Relaxed structures: P63mc BeO(10-10) on Fm-3m PrN(100)

6 cells of BeO(10-10) on 5 of PrN(100), with [1-210] along [001]; the film is strained by −0.7% and −3.2% in the plane and +0.9% along its normal. The learned potential PET-MAD placed the film on the substrate, for up to three pairs of terminations. DFT then relaxed up to 6 Å on each side of the interface, with the rest of the substrate held and the rest of the film rigid, and the same atoms of each slab alone.

The interface (84 Be, 45 N, 84 O and 45 Pr atoms), relaxed in r2SCAN+rVV10:
258
Lattice="3.6786 3.6786 0 -11.0358 7.3572 0 0 0 51.2" pbc="T T F"
Pr 0.002 0.002 6.553
Pr -3.677 3.68 6.553
Pr 0.002 3.68 6.553
Pr -7.356 7.359 6.553
Pr -3.677 7.359 6.553
N -1.843 1.831 6.662
N -5.522 5.51 6.662
N -1.843 5.51 6.662
N -9.201 9.188 6.662
N -5.522 9.188 6.662
N -0.002 0.002 9.028
N -3.681 3.681 9.028
N -0.003 3.681 9.028
N -7.36 7.36 9.028
N -3.681 7.36 9.028
Pr -1.838 1.839 9.119
Pr 1.841 1.839 9.119
Pr -5.516 5.518 9.119
Pr -1.838 5.518 9.119
Pr -5.516 9.196 9.119
Pr 0 0 11.751
N -1.839 1.839 11.751
N 1.839 1.839 11.751
Pr -3.679 3.679 11.751
Pr 0 3.679 11.751
N -5.518 5.518 11.751
N -1.839 5.518 11.751
Pr -7.357 7.357 11.751
Pr -3.679 7.357 11.751
N -5.518 9.197 11.751
N 0 0 14.352
Pr -1.839 1.839 14.352
Pr 1.839 1.839 14.352
N -3.679 3.679 14.352
N 0 3.679 14.352
Pr -5.518 5.518 14.352
Pr -1.839 5.518 14.352
N -7.357 7.357 14.352
N -3.679 7.357 14.352
Pr -5.518 9.197 14.352
Pr 0 0 16.953
N -1.839 1.839 16.953
N 1.839 1.839 16.953
Pr -3.679 3.679 16.953
Pr 0 3.679 16.953
N -5.518 5.518 16.953
N -1.839 5.518 16.953
Pr -7.357 7.357 16.953
Pr -3.679 7.357 16.953
N -5.518 9.197 16.953
N 0 0 19.555
Pr -1.839 1.839 19.555
Pr 1.839 1.839 19.555
N -3.679 3.679 19.555
N 0 3.679 19.555
Pr -5.518 5.518 19.555
Pr -1.839 5.518 19.555
N -7.357 7.357 19.555
N -3.679 7.357 19.555
Pr -5.518 9.197 19.555
Pr 0 0 22.156
N -1.839 1.839 22.156
N 1.839 1.839 22.156
Pr -3.679 3.679 22.156
Pr 0 3.679 22.156
N -5.518 5.518 22.156
N -1.839 5.518 22.156
Pr -7.357 7.357 22.156
Pr -3.679 7.357 22.156
N -5.518 9.197 22.156
Pr 1.838 1.847 24.717
N 0.031 3.655 24.707
Pr -1.832 5.51 24.748
N -7.436 7.432 24.734
Pr -1.834 1.818 24.755
N -3.707 3.704 24.841
Pr -5.523 5.507 24.795
N -3.6 7.28 24.807
Pr -5.532 9.19 24.763
N -7.347 11.021 24.907
N -1.905 1.964 27.067
N -5.419 9.113 27.109
N -5.627 5.726 27.182
Pr -3.641 3.637 27.314
Pr -7.394 7.339 27.35
Pr -0.021 3.645 27.412
Pr -3.732 7.35 27.379
Pr -7.346 11.02 27.361
N -1.604 5.497 27.656
N 1.954 2.109 27.794
Be -1.537 5.723 29.378
Be 1.794 2.587 29.536
O -2.454 6.953 29.744
O -1.061 1.966 29.835
O 0.729 3.787 29.755
O -4.159 5.015 29.811
O -7.198 8.059 29.824
O -9.073 6.305 29.855
Be -6.153 7.009 30.087
Be -4.374 8.922 30.106
Be -0.057 0.935 30.2
Be -3.133 3.968 30.178
Be 1.242 5.113 30.423
O -3.603 2.568 30.481
O 3.16 3.176 30.485
Be -0.558 3.296 30.526
Be -5.485 4.471 30.496
O -1.734 4.459 30.522
Be -3.634 6.329 30.547
Be -6.712 9.42 30.498
O 1.356 1.372 30.6
O -6.641 5.651 30.619
O -4.794 7.503 30.598
Be -8.545 7.593 30.56
Be -3.97 2.93 32.096
O -0.2 2.912 32.131
Be 2.754 3.572 32.125
O -5.106 4.112 32.112
O 1.636 4.734 32.106
Be -2.087 4.826 32.127
O -3.264 5.963 32.126
O -6.331 9.032 32.135
Be 0.963 1.781 32.155
Be -7.023 6.046 32.209
O -8.161 7.194 32.157
Be -5.19 7.889 32.209
O 0.401 0.452 32.912
O 2.257 2.288 32.941
Be -1.502 2.351 32.897
O -2.662 3.514 32.901
Be 0.352 4.198 32.908
O -0.812 5.348 32.933
Be -4.548 5.396 32.911
O -5.711 6.573 32.946
Be -9.477 6.659 32.917
Be -2.709 7.249 32.914
O -3.877 8.414 32.948
Be -7.625 8.495 32.927
Be 0.034 0.829 34.485
O -1.121 1.981 34.47
Be 1.873 2.668 34.485
O 0.718 3.82 34.47
Be -3.031 3.894 34.485
O -4.187 5.046 34.47
Be -1.192 5.734 34.485
O -9.092 6.272 34.47
O -2.348 6.885 34.47
Be -6.097 6.96 34.485
O -7.252 8.112 34.47
Be -4.258 8.799 34.485
O 1.332 1.368 35.286
O -3.572 2.595 35.286
O 3.172 3.208 35.286
Be -0.579 3.28 35.272
O -1.733 4.434 35.286
Be -5.484 4.506 35.272
Be 1.26 5.119 35.272
O -6.638 5.66 35.286
Be -3.645 6.346 35.272
O -4.799 7.499 35.286
Be -8.55 7.572 35.272
Be -6.71 9.411 35.272
Be 0.954 1.748 36.836
O -0.202 2.9 36.821
Be -3.951 2.975 36.836
Be 2.793 3.588 36.836
O -5.106 4.127 36.821
O 1.638 4.74 36.821
Be -2.112 4.814 36.836
Be -7.016 6.04 36.836
O -3.267 5.966 36.821
O -8.172 7.192 36.821
Be -5.177 7.879 36.836
O -6.333 9.031 36.821
O 0.413 0.449 37.637
O 2.252 2.288 37.637
Be -1.499 2.361 37.623
O -2.653 3.514 37.637
Be 0.34 4.2 37.623
Be -4.565 5.426 37.623
O -0.814 5.354 37.637
O -5.718 6.58 37.637
Be -9.469 6.652 37.623
Be -2.725 7.265 37.623
O -3.879 8.419 37.637
Be -7.63 8.492 37.623
Be 0.034 0.829 39.186
O -1.121 1.981 39.172
Be 1.873 2.668 39.186
O 0.718 3.82 39.172
Be -3.031 3.894 39.186
O -4.187 5.046 39.172
Be -1.192 5.734 39.186
O -9.092 6.272 39.172
O -2.348 6.885 39.172
Be -6.097 6.96 39.186
O -7.252 8.112 39.172
Be -4.258 8.799 39.186
O 1.332 1.368 39.988
O -3.572 2.595 39.988
O 3.172 3.208 39.988
Be -0.579 3.28 39.973
O -1.733 4.434 39.988
Be -5.484 4.506 39.973
Be 1.26 5.119 39.973
O -6.638 5.66 39.988
Be -3.645 6.346 39.973
O -4.799 7.499 39.988
Be -8.55 7.572 39.973
Be -6.71 9.411 39.973
Be 0.961 1.741 41.544
O -0.199 2.899 41.521
Be -3.944 2.967 41.544
Be 2.8 3.58 41.544
O -5.104 4.125 41.521
O 1.64 4.738 41.521
Be -2.105 4.806 41.544
Be -7.01 6.032 41.544
O -3.264 5.965 41.521
O -8.169 7.191 41.521
Be -5.17 7.872 41.544
O -6.33 9.03 41.521
O 0.415 0.447 42.326
O 2.254 2.286 42.326
Be -1.509 2.37 42.275
O -2.651 3.512 42.326
Be 0.33 4.21 42.275
Be -4.575 5.436 42.275
O -0.811 5.352 42.326
O -5.716 6.578 42.326
Be -9.479 6.662 42.275
Be -2.735 7.275 42.275
O -3.877 8.417 42.326
Be -7.64 8.501 42.275
O -1.119 1.979 43.89
O 0.72 3.819 43.89
O -4.185 5.045 43.89
O -9.089 6.271 43.89
O -2.345 6.884 43.89
O -7.25 8.11 43.89
Be 0.04 0.821 43.979
Be 1.879 2.66 43.979
Be -3.026 3.887 43.979
Be -1.187 5.726 43.979
Be -6.091 6.952 43.979
Be -4.252 8.791 43.979
Be -0.683 3.383 44.405
Be -5.587 4.609 44.405
Be 1.157 5.222 44.405
Be -3.748 6.448 44.405
Be -8.653 7.675 44.405
Be -6.814 9.514 44.405
O 1.343 1.357 44.655
O -3.562 2.583 44.655
O 3.182 3.196 44.655
O -1.723 4.422 44.655
O -6.628 5.648 44.655
O -4.788 7.487 44.655

The strained slab of P63mc BeO(10-10) alone (84 Be and 84 O atoms), relaxed in r2SCAN+rVV10:
168
Lattice="3.6786 3.6786 0 -11.0358 7.3572 0 0 0 28" pbc="T T F"
O -1.11 1.978 6.563
O 0.729 3.817 6.563
O -4.176 5.043 6.563
O -9.081 6.269 6.563
O -2.336 6.882 6.563
O -7.241 8.109 6.562
Be -0.072 0.939 6.802
Be 1.768 2.778 6.802
Be -3.137 4.005 6.801
Be -1.298 5.844 6.801
Be -6.202 7.07 6.802
Be -4.363 8.91 6.802
Be -0.576 3.283 7.231
Be -5.481 4.509 7.231
Be 1.263 5.122 7.231
Be -3.642 6.349 7.231
Be -8.547 7.575 7.231
Be -6.707 9.414 7.231
O 1.329 1.378 7.322
O -3.576 2.604 7.322
O 3.168 3.217 7.322
O -1.737 4.444 7.322
O -6.641 5.67 7.323
O -4.802 7.509 7.323
Be 0.942 1.765 8.941
O -0.201 2.909 8.896
Be -3.962 2.991 8.941
Be 2.782 3.604 8.941
O -5.106 4.134 8.896
O 1.638 4.748 8.896
Be -2.123 4.83 8.941
O -3.266 5.974 8.896
Be -7.028 6.057 8.942
O -8.172 7.2 8.896
Be -5.189 7.896 8.942
O -6.332 9.04 8.896
O 0.411 0.457 9.703
O 2.251 2.296 9.703
Be -1.492 2.36 9.678
O -2.654 3.522 9.703
Be 0.347 4.2 9.678
Be -4.558 5.425 9.678
O -0.815 5.362 9.703
O -5.719 6.588 9.703
Be -9.463 6.652 9.678
Be -2.719 7.265 9.678
O -3.88 8.427 9.703
Be -7.624 8.491 9.678
O -1.123 1.989 11.241
O 0.716 3.828 11.241
O -4.188 5.055 11.241
O -9.093 6.281 11.241
O -2.349 6.894 11.241
O -7.254 8.12 11.241
Be 0.033 0.837 11.256
Be 1.872 2.676 11.256
Be -3.033 3.903 11.256
Be -1.194 5.742 11.256
Be -6.098 6.968 11.256
Be -4.259 8.808 11.256
Be -0.581 3.289 12.043
Be -5.486 4.515 12.043
Be 1.258 5.128 12.043
Be -3.646 6.354 12.043
Be -8.551 7.58 12.043
Be -6.712 9.42 12.043
O 1.331 1.377 12.057
O -3.574 2.603 12.057
O 3.17 3.216 12.057
O -1.735 4.442 12.057
O -6.639 5.668 12.057
O -4.8 7.508 12.057
Be 0.952 1.757 13.607
O -0.203 2.909 13.592
Be -3.952 2.983 13.607
Be 2.792 3.596 13.607
O -5.108 4.135 13.592
O 1.636 4.748 13.592
Be -2.113 4.822 13.607
Be -7.018 6.049 13.607
O -3.269 5.974 13.592
O -8.174 7.2 13.592
Be -5.179 7.888 13.607
O -6.334 9.04 13.592
O 0.411 0.457 14.408
O 2.251 2.297 14.408
Be -1.501 2.369 14.394
O -2.654 3.523 14.408
Be 0.339 4.208 14.394
Be -4.566 5.434 14.394
O -0.815 5.362 14.408
O -5.72 6.588 14.408
Be -9.471 6.661 14.394
Be -2.727 7.274 14.394
O -3.881 8.428 14.408
Be -7.632 8.5 14.394
O -1.123 1.989 15.943
O 0.716 3.828 15.943
O -4.188 5.055 15.943
O -9.093 6.281 15.943
O -2.349 6.894 15.943
O -7.254 8.12 15.943
Be 0.033 0.837 15.957
Be 1.872 2.676 15.957
Be -3.033 3.903 15.957
Be -1.194 5.742 15.957
Be -6.098 6.968 15.957
Be -4.259 8.808 15.957
Be -0.581 3.289 16.744
Be -5.486 4.515 16.744
Be 1.258 5.128 16.744
Be -3.646 6.354 16.744
Be -8.551 7.58 16.744
Be -6.712 9.42 16.744
O 1.331 1.377 16.759
O -3.574 2.603 16.759
O 3.17 3.216 16.759
O -1.735 4.442 16.759
O -6.639 5.668 16.759
O -4.8 7.508 16.759
Be 0.959 1.749 18.315
O -0.2 2.908 18.292
Be -3.946 2.975 18.315
Be 2.798 3.588 18.315
O -5.105 4.134 18.292
O 1.639 4.747 18.292
Be -2.107 4.815 18.315
Be -7.011 6.041 18.315
O -3.266 5.973 18.292
O -8.171 7.199 18.292
Be -5.172 7.88 18.315
O -6.331 9.039 18.292
Be -1.511 2.379 19.046
Be 0.329 4.218 19.046
Be -4.576 5.444 19.046
Be -9.481 6.671 19.046
Be -2.737 7.284 19.046
Be -7.642 8.51 19.046
O 0.413 0.455 19.097
O 2.253 2.295 19.097
O -2.652 3.521 19.097
O -0.813 5.36 19.097
O -5.718 6.586 19.097
O -3.878 8.426 19.097
Be 0.038 0.83 20.75
O -1.121 1.988 20.661
Be 1.877 2.669 20.75
O 0.719 3.827 20.661
Be -3.027 3.895 20.75
O -4.186 5.053 20.661
Be -1.188 5.734 20.75
O -9.091 6.279 20.661
O -2.347 6.893 20.661
Be -6.093 6.961 20.75
O -7.252 8.119 20.661
Be -4.254 8.8 20.75
Be -0.684 3.391 21.176
Be -5.589 4.618 21.176
Be 1.155 5.231 21.176
Be -3.75 6.457 21.176
Be -8.654 7.683 21.176
Be -6.815 9.523 21.176
O 1.341 1.365 21.426
O -3.563 2.591 21.426
O 3.181 3.204 21.426
O -1.724 4.431 21.426
O -6.629 5.657 21.426
O -4.79 7.496 21.426
